Relaxed crystal structures

Mn2PdPt2 (I4mm), relaxed in PBE:
{"group": "I4mm", "cell": {"a": 2.8, "c": 18.833}, "sites": [["Pt", "2a", 0, 0, 0], ["Mn", "2a", 0, 0, 0.6002], ["Pt", "2a", 0, 0, 0.195], ["Pd", "2a", 0, 0, 0.8053], ["Mn", "2a", 0, 0, 0.4014]]}

Mn2RhPt2 (I4mm), relaxed in PBE:
{"group": "I4mm", "cell": {"a": 2.765, "c": 18.756}, "sites": [["Pt", "2a", 0, 0, 0], ["Mn", "2a", 0, 0, 0.601], ["Pt", "2a", 0, 0, 0.1988], ["Rh", "2a", 0, 0, 0.8077], ["Mn", "2a", 0, 0, 0.3991]]}
